Relaxed structures from a DFT study of Tl on Al's site at the intrinsic stacking fault on (111) in AlN (F-43m)

They can include metastable forms, forms that only their symmetry keeps from distorting, and reference structures, such as a clean host or a free molecule. Many lattices were held, and may come from another functional. Learned potentials proposed many of the starting structures, and made any amorphous part.

A periodic cell with the fault and a point defect at one site (131 Al, 132 N and 1 Tl atoms), relaxed in r2SCAN:
264
Lattice="9.2651 -5.3492 0 0 10.6984 0 0 0 27.6933" pbc="T T T"
Al 4.633 -2.674 0.02
Al 7.722 -2.675 0.019
Al 0 -0.001 0.019
Al 3.089 0 0.021
Al 6.178 -0.001 0.02
Al 1.545 2.674 0.021
Al 4.633 2.674 0.021
Al 7.721 2.674 0.02
Al 0.001 5.349 0.02
Al 3.089 5.35 0.02
Al 6.177 5.349 0.02
Al 1.544 8.024 0.02
N 4.633 -2.675 1.911
N 7.721 -2.675 1.911
N 0 0 1.911
N 3.089 0 1.912
N 6.177 0 1.911
N 1.545 2.674 1.912
N 4.633 2.674 1.912
N 7.721 2.674 1.911
N 0.001 5.349 1.911
N 3.089 5.349 1.911
N 6.177 5.349 1.911
N 1.544 8.024 1.911
Al 6.177 -3.566 2.536
Al 1.544 -0.892 2.536
Al 4.633 -0.891 2.536
Al 7.721 -0.892 2.536
Al 0 1.783 2.536
Al 3.089 1.783 2.538
Al 6.177 1.783 2.536
Al 1.545 4.457 2.536
Al 4.633 4.457 2.536
Al 7.721 4.457 2.536
Al 0 7.132 2.536
Al 3.089 7.133 2.536
N 6.177 -3.566 4.427
N 1.544 -0.891 4.427
N 4.632 -0.891 4.427
N 7.721 -0.892 4.427
N 0 1.783 4.427
N 3.088 1.783 4.429
N 6.177 1.783 4.427
N 1.544 4.457 4.427
N 4.632 4.457 4.427
N 7.721 4.457 4.427
N 0 7.132 4.427
N 3.088 7.132 4.427
Al 7.721 -4.458 5.052
Al 3.088 -1.783 5.053
Al 6.176 -1.783 5.052
Al 1.544 0.891 5.053
Al 4.633 0.891 5.053
Al 7.721 0.891 5.052
Al 0 3.566 5.053
Al 3.088 3.566 5.053
Al 6.176 3.566 5.053
Al 1.544 6.24 5.052
Al 4.633 6.24 5.052
Al 0 8.915 5.052
N 7.722 -4.457 6.942
N 3.088 -1.783 6.944
N 6.175 -1.783 6.942
N 1.544 0.891 6.944
N 4.632 0.891 6.944
N 7.72 0.892 6.942
N 0 3.566 6.944
N 3.088 3.566 6.944
N 6.177 3.566 6.944
N 1.544 6.239 6.942
N 4.633 6.239 6.942
N 0.002 8.915 6.942
Al 7.719 -2.673 7.567
Al 0 0 7.568
Al 3.088 0 7.569
Al 6.177 0 7.568
Al 9.263 0 7.567
Al 1.545 2.674 7.569
Al 4.632 2.674 7.569
Al 7.723 2.676 7.567
Al 3.088 5.349 7.568
Al 6.179 5.349 7.567
Al 1.545 8.021 7.567
Al 4.632 8.021 7.567
N 7.716 -2.671 9.456
N 0.001 0 9.459
N 3.088 0 9.461
N 6.176 0 9.459
N 9.259 0.001 9.456
N 1.544 2.674 9.461
N 4.632 2.674 9.461
N 7.726 2.679 9.456
N 3.088 5.347 9.459
N 6.183 5.351 9.456
N 1.546 8.017 9.456
N 4.631 8.017 9.456
Al 6.177 -3.567 10.086
Al 9.258 -3.563 10.077
Al 4.633 -0.9 10.077
Al 7.718 -0.89 10.09
Al 3.088 1.783 10.09
Al 6.184 1.787 10.077
Al 1.537 4.461 10.077
Al 4.64 4.461 10.077
Al 7.724 4.459 10.09
Al 0 7.132 10.086
Al 3.088 7.129 10.09
Al 1.544 9.798 10.077
N 6.177 -3.567 11.977
N 9.249 -3.559 11.962
N 4.635 -0.911 11.961
N 7.719 -0.891 11.986
N 3.089 1.782 12
N 6.194 1.79 11.961
N 1.53 4.467 11.962
N 4.648 4.468 11.962
N 7.723 4.458 11.986
N 0.001 7.131 11.977
N 3.089 7.129 11.986
N 1.543 9.788 11.962
Al 3.089 -1.783 12.608
Al 6.18 -1.789 12.612
Al 1.513 0.872 12.567
Al 4.665 0.872 12.567
Al 7.728 0.891 12.612
Al 0.001 3.565 12.608
Al 3.089 3.603 12.567
Al 6.177 3.565 12.608
Al 9.263 3.56 12.612
Al 1.541 6.245 12.612
Al 4.636 6.245 12.612
Al 7.715 6.24 12.612
N 1.334 0.769 14.41
N 4.845 0.768 14.411
N 3.089 3.809 14.411
N 3.089 -1.77 14.503
N 6.206 -1.81 14.5
N 7.758 0.88 14.5
N 9.238 3.539 14.5
N 0.013 3.559 14.503
N 6.166 3.559 14.503
N 7.686 6.229 14.5
N 1.537 6.277 14.5
N 4.642 6.277 14.5
Al 6.178 -3.567 15.127
Al 9.213 -3.577 15.121
Al 4.669 -0.934 15.121
Al 7.731 -0.897 15.117
Al 6.231 1.772 15.121
Al 1.527 4.508 15.121
Al 4.651 4.508 15.121
Al 7.713 4.452 15.117
Al 0.001 7.132 15.127
Al 3.089 7.141 15.117
Al 1.51 9.765 15.121
Tl 3.09 1.782 15.159
N 6.178 -3.567 17.015
N 1.54 -0.888 17.013
N 4.64 -0.888 17.014
N 7.729 -0.896 17.008
N 0.002 1.775 17.013
N 6.177 1.775 17.014
N 1.552 4.46 17.014
N 4.627 4.46 17.014
N 7.716 4.453 17.008
N 0.001 7.132 17.015
N 3.09 7.139 17.008
N 3.09 1.782 17.308
Al 3.09 -1.776 17.629
Al 6.186 -1.785 17.633
Al 7.728 0.885 17.633
Al 0.008 3.562 17.63
Al 6.171 3.562 17.629
Al 9.259 3.564 17.633
Al 1.548 6.248 17.633
Al 4.631 6.248 17.633
Al 7.717 6.234 17.633
Al 1.512 0.872 17.704
Al 4.667 0.872 17.704
Al 3.09 3.604 17.704
N 3.09 -1.777 19.526
N 6.185 -1.785 19.528
N 7.726 0.886 19.528
N 0.007 3.562 19.526
N 6.172 3.562 19.526
N 9.26 3.565 19.528
N 1.548 6.246 19.528
N 4.631 6.246 19.528
N 7.718 6.235 19.528
N 1.526 0.879 19.584
N 4.654 0.879 19.584
N 3.09 3.589 19.584
Al 4.635 -2.669 20.154
Al 7.727 -2.68 20.154
Al 3.09 -0.002 20.179
Al 6.195 -0.01 20.181
Al 1.545 2.674 20.179
Al 4.635 2.675 20.18
Al 7.718 2.67 20.154
Al 0.007 5.347 20.154
Al 6.172 5.347 20.154
Al 9.25 5.339 20.181
Al 3.09 5.368 20.181
Al 1.544 8.029 20.154
N 4.635 -2.671 22.048
N 7.725 -2.678 22.048
N 7.719 2.672 22.048
N 0.005 5.348 22.048
N 6.174 5.348 22.048
N 1.544 8.027 22.048
N 3.09 -0.002 22.068
N 6.187 -0.006 22.067
N 1.544 2.675 22.068
N 4.635 2.675 22.068
N 9.257 5.343 22.067
N 3.09 5.359 22.067
Al 6.178 -3.566 22.674
Al 4.637 -0.892 22.685
Al 7.73 -0.897 22.683
Al 0 1.78 22.685
Al 3.09 1.783 22.689
Al 6.18 1.78 22.685
Al 1.547 4.46 22.685
Al 4.632 4.46 22.685
Al 7.714 4.453 22.683
Al 0.001 7.132 22.674
Al 3.089 7.141 22.683
Al 1.542 9.806 22.685
N 6.178 -3.566 24.567
N 1.544 -0.892 24.575
N 4.635 -0.892 24.575
N 7.726 -0.894 24.573
N 0 1.782 24.575
N 3.09 1.783 24.578
N 6.179 1.782 24.575
N 1.546 4.459 24.575
N 4.633 4.459 24.575
N 7.718 4.455 24.573
N 0.001 7.132 24.567
N 3.089 7.137 24.573
Al 3.089 -1.781 25.2
Al 6.18 -1.784 25.196
Al 1.545 0.891 25.2
Al 4.634 0.891 25.2
Al 7.724 0.89 25.197
Al 0.003 3.564 25.2
Al 3.089 3.567 25.2
Al 6.176 3.565 25.2
Al 9.264 3.565 25.196
Al 1.545 6.243 25.196
Al 4.633 6.243 25.196
Al 7.72 6.239 25.196
N 7.721 -4.458 27.087
N 3.089 -1.782 27.089
N 6.178 -1.784 27.087
N 1.544 0.891 27.09
N 4.634 0.891 27.09
N 7.723 0.891 27.087
N 0.002 3.565 27.089
N 3.089 3.566 27.09
N 6.177 3.565 27.089
N 1.545 6.241 27.087
N 4.633 6.242 27.087
N 0 8.915 27.087

A periodic cell with the fault and a point defect at one site (131 Al, 132 N and 1 Tl atoms), relaxed in r2SCAN:
264
Lattice="9.2651 -5.3492 0 0 10.6984 0 0 0 27.6933" pbc="T T T"
Al 4.633 -2.675 0.016
Al 7.721 -2.674 0.016
Al 0.001 0 0.014
Al 3.089 0 0.014
Al 6.177 0 0.016
Al 1.545 2.674 0.014
Al 4.634 2.675 0.016
Al 7.722 2.675 0.016
Al 0 5.349 0.016
Al 3.089 5.349 0.016
Al 6.177 5.349 0.016
Al 1.545 8.023 0.016
N 4.633 -2.676 1.908
N 7.721 -2.675 1.908
N 0.002 -0.001 1.905
N 3.089 -0.001 1.905
N 6.178 -0.001 1.908
N 1.545 2.673 1.905
N 4.635 2.674 1.908
N 7.723 2.673 1.907
N 0.001 5.347 1.908
N 3.09 5.347 1.908
N 6.178 5.348 1.908
N 1.546 8.022 1.908
Al 6.177 -3.567 2.534
Al 1.545 -0.893 2.531
Al 4.633 -0.892 2.531
Al 7.722 -0.892 2.534
Al 0.001 1.782 2.531
Al 3.09 1.782 2.531
Al 6.179 1.782 2.534
Al 1.546 4.455 2.531
Al 4.635 4.457 2.534
Al 7.723 4.457 2.531
Al 0.001 7.13 2.534
Al 3.09 7.13 2.534
N 6.177 -3.567 4.427
N 4.632 -0.892 4.421
N 7.721 -0.893 4.427
N 0.002 1.781 4.423
N 3.09 1.781 4.423
N 6.18 1.782 4.427
N 1.546 4.452 4.421
N 4.636 4.456 4.427
N 7.726 4.457 4.421
N 0.002 7.128 4.427
N 3.09 7.128 4.427
N 1.546 9.805 4.423
Al 7.723 -4.459 5.049
Al 6.174 -1.783 5.049
Al 1.546 0.889 5.048
Al 4.634 0.89 5.049
Al 0.002 3.564 5.049
Al 3.091 3.563 5.049
Al 6.183 3.567 5.049
Al 1.546 6.233 5.049
Al 0.002 8.913 5.049
Al 3.09 8.913 5.049
Al 7.723 0.889 5.056
Al 4.634 6.239 5.056
N 7.724 -4.457 6.94
N 6.167 -1.779 6.938
N 1.546 0.889 6.939
N 4.634 0.892 6.94
N 0 3.561 6.94
N 3.093 3.561 6.94
N 6.191 3.57 6.938
N 1.546 6.225 6.938
N 0.005 8.912 6.94
N 3.087 8.912 6.94
N 7.723 0.889 6.951
N 4.635 6.238 6.951
Al 7.71 -2.67 7.554
Al 3.091 -0.002 7.563
Al 6.174 0.001 7.574
Al 1.546 2.672 7.563
Al 4.648 2.68 7.554
Al 7.728 2.674 7.574
Al 0.002 5.341 7.574
Al 3.091 5.341 7.574
Al 6.184 5.35 7.574
Al 1.546 8.006 7.554
Al 4.629 8.024 7.574
Al 0.002 10.696 7.563
N 7.692 -2.659 9.432
N 4.666 2.69 9.432
N 1.546 7.986 9.432
N 0.007 0 9.459
N 3.086 0 9.459
N 6.168 0.007 9.469
N 1.546 2.667 9.459
N 7.736 2.677 9.469
N 0 5.333 9.469
N 3.093 5.333 9.469
N 6.189 5.356 9.469
N 4.622 8.026 9.469
Al 9.233 -3.549 10.04
Al 3.125 1.801 10.041
Al 1.546 9.765 10.041
Al 6.168 -3.558 10.093
Al 4.626 -0.889 10.099
Al 7.709 -0.89 10.093
Al 6.189 1.791 10.093
Al 1.546 4.445 10.1
Al 4.648 4.46 10.093
Al 7.732 4.461 10.1
Al 0.005 7.116 10.093
Al 3.087 7.116 10.093
N 9.047 -3.441 11.892
N 3.308 1.908 11.892
N 1.545 9.553 11.892
N 4.621 -0.885 12
N 7.689 -0.867 11.99
N 9.261 1.741 11.99
N 6.216 1.798 11.99
N 1.546 4.442 12
N 4.666 4.482 11.99
N 7.735 4.464 12
N 3.094 7.09 11.99
N 6.139 7.147 11.989
Al 6.167 -1.778 12.622
Al 9.228 -1.741 12.619
Tl 1.545 0.891 12.611
Al 4.69 0.902 12.619
Al 7.722 0.891 12.624
Al 9.249 3.511 12.619
Al 3.128 3.608 12.619
Al 6.189 3.572 12.623
Al 1.545 6.227 12.623
Al 4.633 6.24 12.624
Al 7.666 6.251 12.619
Al 3.107 8.86 12.619
N 7.721 -4.45 14.509
N 6.171 -1.779 14.511
N 9.259 -1.786 14.509
N 4.632 0.899 14.509
N 7.721 0.892 14.511
N 3.094 3.563 14.509
N 6.182 3.57 14.511
N 1.544 6.235 14.511
N 4.632 6.242 14.511
N 0.006 8.913 14.509
N 3.082 8.913 14.509
N 1.544 0.892 14.778
Al 6.172 -3.562 15.131
Al 4.626 -0.887 15.129
Al 7.715 -0.888 15.131
Al 6.181 1.787 15.131
Al 1.544 4.451 15.129
Al 4.638 4.461 15.131
Al 7.727 4.462 15.129
Al 0 7.127 15.131
Al 3.087 7.127 15.131
Al 9.236 -3.549 15.189
Al 3.117 1.8 15.189
Al 1.544 9.774 15.189
N 6.173 -3.564 17.016
N 4.629 -0.888 17.017
N 7.718 -0.888 17.016
N 6.179 1.786 17.016
N 9.264 1.782 17.016
N 1.543 4.456 17.017
N 4.634 4.461 17.016
N 7.723 4.461 17.017
N 3.088 7.132 17.016
N 9.245 -3.553 17.06
N 3.107 1.796 17.06
N 1.543 9.786 17.06
Al 6.175 -1.781 17.633
Al 1.543 0.894 17.632
Al 4.641 0.892 17.65
Al 7.72 0.894 17.634
Al 3.091 3.577 17.65
Al 6.177 3.569 17.633
Al 1.543 6.242 17.633
Al 4.632 6.243 17.634
Al 7.71 6.241 17.65
Al 3.093 8.909 17.65
Al 9.261 -1.772 17.65
Al 9.258 3.56 17.65
N 3.092 -1.783 19.538
N 6.178 -1.782 19.527
N 9.264 -1.775 19.538
N 1.543 0.894 19.532
N 4.636 0.891 19.539
N 7.72 0.894 19.528
N 3.087 3.574 19.538
N 6.174 3.568 19.527
N 9.259 3.566 19.538
N 1.543 6.245 19.527
N 4.631 6.243 19.528
N 7.715 6.24 19.538
Al 9.264 -5.347 20.158
Al 4.635 -2.674 20.16
Al 7.721 -2.672 20.159
Al 3.087 0.002 20.158
Al 6.179 0 20.16
Al 1.543 2.677 20.158
Al 4.631 2.677 20.158
Al 7.716 2.676 20.159
Al 6.173 5.349 20.16
Al 0 5.356 20.16
Al 3.087 5.356 20.16
Al 1.543 8.027 20.158
N 9.264 -5.347 22.051
N 4.634 -2.673 22.051
N 7.72 -2.673 22.051
N 3.088 0.002 22.051
N 6.178 0.001 22.051
N 1.543 2.677 22.051
N 4.632 2.676 22.05
N 7.718 2.676 22.051
N 6.174 5.35 22.051
N 0 5.353 22.051
N 3.087 5.353 22.051
N 1.543 8.026 22.05
Al 6.177 -3.565 22.677
Al 1.543 -0.889 22.676
Al 4.632 -0.89 22.676
Al 7.721 -0.89 22.677
Al 0 1.785 22.676
Al 3.087 1.785 22.676
Al 6.175 1.784 22.677
Al 9.264 1.786 22.677
Al 1.543 4.46 22.676
Al 4.631 4.459 22.677
Al 7.72 4.459 22.676
Al 3.088 7.135 22.677
N 6.177 -3.565 24.568
N 1.544 -0.89 24.567
N 4.632 -0.89 24.568
N 7.721 -0.89 24.568
N 0 1.785 24.568
N 3.088 1.784 24.567
N 6.176 1.784 24.568
N 1.544 4.459 24.568
N 4.632 4.459 24.568
N 7.72 4.459 24.568
N 0 7.134 24.568
N 3.088 7.134 24.568
Al 7.721 -4.457 25.193
Al 3.088 -1.782 25.193
Al 6.177 -1.782 25.193
Al 1.544 0.893 25.192
Al 4.632 0.893 25.193
Al 7.721 0.893 25.193
Al 0 3.567 25.193
Al 3.088 3.567 25.193
Al 6.176 3.567 25.193
Al 1.544 6.242 25.193
Al 4.632 6.242 25.193
Al 0 8.917 25.193
N 7.721 -4.457 27.084
N 3.089 -1.783 27.084
N 6.177 -1.783 27.085
N 1.545 0.892 27.083
N 4.633 0.892 27.084
N 7.721 0.892 27.084
N 0 3.566 27.084
N 3.089 3.566 27.084
N 6.178 3.566 27.084
N 1.545 6.24 27.084
N 4.633 6.241 27.084
N 0.001 8.915 27.084

A periodic cell with the fault and a point defect at one site (131 Al, 132 N and 1 Tl atoms), relaxed in r2SCAN:
264
Lattice="9.2651 -5.3492 0 0 10.6984 0 0 0 27.6933" pbc="T T T"
Al 4.636 -2.676 0.023
Al 7.725 -2.676 0.026
Al 0.001 -0.001 0.026
Al 3.09 -0.001 0.026
Al 6.18 -0.002 0.023
Al 1.546 2.675 0.026
Al 4.632 2.673 0.026
Al 7.721 2.673 0.023
Al 6.177 5.347 0.023
Al 0.002 5.35 0.023
Al 3.09 5.35 0.023
Al 1.546 8.026 0.026
N 4.635 -2.676 1.915
N 7.723 -2.676 1.917
N 0.001 -0.001 1.917
N 3.09 -0.001 1.917
N 6.179 -0.002 1.915
N 1.545 2.674 1.917
N 4.633 2.673 1.917
N 7.721 2.673 1.915
N 0.001 5.349 1.915
N 3.089 5.349 1.915
N 6.177 5.348 1.915
N 1.545 8.024 1.917
Al 6.178 -3.568 2.541
Al 1.545 -0.892 2.543
Al 4.634 -0.893 2.541
Al 7.723 -0.893 2.541
Al 0.002 1.782 2.543
Al 3.089 1.782 2.543
Al 6.177 1.781 2.541
Al 1.545 4.458 2.541
Al 4.633 4.457 2.541
Al 7.721 4.456 2.541
Al 0.001 7.132 2.541
Al 3.09 7.132 2.541
N 1.545 -0.892 4.434
N 4.634 -0.893 4.432
N 7.722 -0.893 4.432
N 0.001 1.782 4.434
N 3.089 1.782 4.434
N 6.177 1.781 4.432
N 1.545 4.457 4.433
N 4.632 4.456 4.432
N 7.721 4.456 4.433
N 0 7.132 4.432
N 3.089 7.132 4.432
N 6.178 7.131 4.432
Al 3.089 -1.784 5.058
Al 6.178 -1.785 5.057
Al 1.545 0.89 5.059
Al 4.633 0.89 5.058
Al 7.721 0.89 5.057
Al 0.001 3.565 5.058
Al 3.088 3.565 5.058
Al 6.176 3.564 5.057
Al 1.545 6.241 5.057
Al 4.633 6.24 5.056
Al 7.722 6.239 5.058
Al 0 8.915 5.058
N 3.089 -1.784 6.949
N 6.178 -1.785 6.948
N 4.632 0.889 6.949
N 7.721 0.89 6.947
N 0.001 3.564 6.949
N 3.088 3.564 6.949
N 6.176 3.564 6.948
N 1.544 6.24 6.948
N 4.633 6.239 6.946
N 7.721 6.239 6.949
N 0 8.914 6.949
N 1.544 0.89 6.95
Al 7.722 -2.677 7.574
Al 3.088 -0.001 7.575
Al 6.177 -0.002 7.572
Al 1.544 2.673 7.575
Al 4.632 2.672 7.574
Al 7.721 2.673 7.572
Al 0 5.348 7.572
Al 3.089 5.348 7.571
Al 6.176 5.347 7.572
Al 1.544 8.023 7.574
Al 4.633 8.022 7.572
Al 0 10.697 7.575
N 7.722 -2.677 9.466
N 3.088 -0.001 9.467
N 6.177 -0.001 9.462
N 9.264 -0.002 9.462
N 1.544 2.673 9.467
N 4.631 2.672 9.466
N 7.721 2.672 9.462
N 3.089 5.348 9.461
N 6.176 5.348 9.462
N 1.544 8.024 9.466
N 4.632 8.022 9.462
N 0 10.697 9.467
Al 1.544 -0.892 10.094
Al 4.634 -0.894 10.086
Al 7.72 -0.892 10.088
Al 0.001 1.781 10.094
Al 3.087 1.781 10.094
Al 6.178 1.782 10.088
Al 1.544 4.458 10.086
Al 4.633 4.457 10.088
Al 7.719 4.455 10.086
Al 0 7.129 10.088
Al 3.088 7.129 10.088
Al 6.175 7.131 10.088
N 4.636 -0.895 11.975
N 7.717 -0.891 11.978
N 0 1.782 11.99
N 3.088 1.782 11.99
N 6.179 1.783 11.978
N 1.544 4.461 11.975
N 4.635 4.458 11.978
N 7.716 4.454 11.975
N -0.001 7.128 11.978
N 3.088 7.128 11.978
N 6.173 7.133 11.978
N 1.543 9.806 11.99
Al 6.178 -1.785 12.611
Al 9.264 -1.775 12.599
Al 1.544 0.89 12.62
Al 4.64 0.886 12.6
Al 7.72 0.89 12.609
Al 3.088 3.574 12.6
Al 6.174 3.564 12.611
Al 9.257 3.56 12.6
Al 1.544 6.241 12.611
Al 4.632 6.239 12.609
Al 7.712 6.235 12.6
Al 3.095 8.909 12.599
N 6.179 -1.786 14.497
N 9.263 -1.765 14.476
N 1.544 0.891 14.52
N 4.649 0.882 14.476
N 7.72 0.891 14.49
N 3.089 3.584 14.476
N 6.173 3.563 14.497
N 9.249 3.555 14.476
N 1.544 6.244 14.497
N 4.632 6.24 14.49
N 7.704 6.231 14.476
N 3.103 8.904 14.475
Al 9.232 -3.548 15.071
Al 4.633 -0.893 15.109
Al 7.718 -0.887 15.115
Al 3.121 1.801 15.071
Al 6.182 1.781 15.115
Al 9.261 1.777 15.115
Al 1.544 4.458 15.109
Al 4.634 4.463 15.115
Al 7.719 4.456 15.109
Al 3.092 7.127 15.115
Al 6.17 7.131 15.115
Al 1.544 9.768 15.071
N 9.054 -3.445 16.921
N 3.299 1.904 16.921
N 1.544 9.564 16.921
N 4.626 -0.888 17.001
N 7.696 -0.866 17.002
N 9.255 1.748 17.003
N 6.211 1.792 17.002
N 1.544 4.45 17.002
N 4.658 4.483 17.003
N 7.727 4.461 17.002
N 3.098 7.097 17.002
N 6.142 7.141 17.002
Al 6.172 -1.781 17.619
Al 9.236 -1.737 17.623
Al 4.687 0.894 17.623
Al 7.721 0.891 17.629
Al 9.24 3.517 17.623
Al 3.118 3.612 17.624
Al 6.181 3.568 17.619
Al 1.544 6.235 17.619
Al 4.632 6.24 17.629
Al 7.666 6.243 17.623
Al 3.113 8.867 17.623
Tl 1.544 0.891 17.672
N 3.095 -1.781 19.525
N 6.181 -1.786 19.519
N 4.634 0.885 19.525
N 7.722 0.892 19.527
N 0.005 3.57 19.525
N 3.084 3.57 19.525
N 6.173 3.564 19.519
N 9.26 3.568 19.525
N 1.545 6.245 19.519
N 4.633 6.241 19.527
N 7.72 6.235 19.525
N 1.545 0.891 19.828
Al 7.726 -2.677 20.15
Al 4.629 2.672 20.15
Al 1.545 8.029 20.15
Al 4.64 -2.677 20.155
Al 3.122 -0.019 20.217
Al 6.183 -0.005 20.155
Al 1.545 2.713 20.217
Al 7.715 2.673 20.155
Al 6.172 5.344 20.155
Al 9.232 5.33 20.217
Al 0.002 5.356 20.155
Al 3.087 5.356 20.155
N 4.64 -2.676 22.049
N 7.727 -2.677 22.046
N 6.182 -0.005 22.049
N 4.629 2.672 22.046
N 7.716 2.673 22.049
N 6.174 5.344 22.049
N 0.003 5.355 22.049
N 3.087 5.355 22.049
N 1.545 8.029 22.046
N 3.11 -0.012 22.099
N 1.545 2.699 22.099
N 9.246 5.337 22.099
Al 1.545 -0.892 22.694
Al 4.649 -0.901 22.698
Al 7.728 -0.893 22.676
Al 0.001 1.783 22.694
Al 3.09 1.783 22.694
Al 6.174 1.779 22.676
Al 7.706 4.449 22.698
Al 1.545 4.476 22.698
Al 4.628 4.456 22.676
Al 0 7.138 22.676
Al 3.091 7.138 22.676
Al 6.182 7.128 22.676
N 6.181 -3.569 24.569
N 1.546 -0.893 24.584
N 4.643 -0.897 24.585
N 7.726 -0.893 24.569
N 0 1.783 24.584
N 3.091 1.783 24.584
N 6.176 1.78 24.569
N 1.546 4.467 24.585
N 4.631 4.456 24.569
N 7.714 4.452 24.585
N 0.001 7.135 24.569
N 3.091 7.135 24.569
Al 3.093 -1.783 25.203
Al 6.185 -1.787 25.202
Al 1.546 0.891 25.206
Al 4.635 0.889 25.203
Al 7.722 0.891 25.195
Al 0.003 3.568 25.203
Al 3.088 3.568 25.203
Al 6.171 3.562 25.202
Al 9.264 3.566 25.203
Al 1.546 6.249 25.202
Al 4.634 6.24 25.195
Al 7.722 6.238 25.203
N 3.091 -1.784 27.094
N 6.182 -1.786 27.092
N 1.546 0.891 27.096
N 4.635 0.89 27.094
N 7.722 0.891 27.087
N 0.002 3.567 27.094
N 3.089 3.567 27.094
N 6.175 3.563 27.092
N 1.546 6.244 27.092
N 4.634 6.24 27.087
N 7.722 6.239 27.094
N 0 8.915 27.094
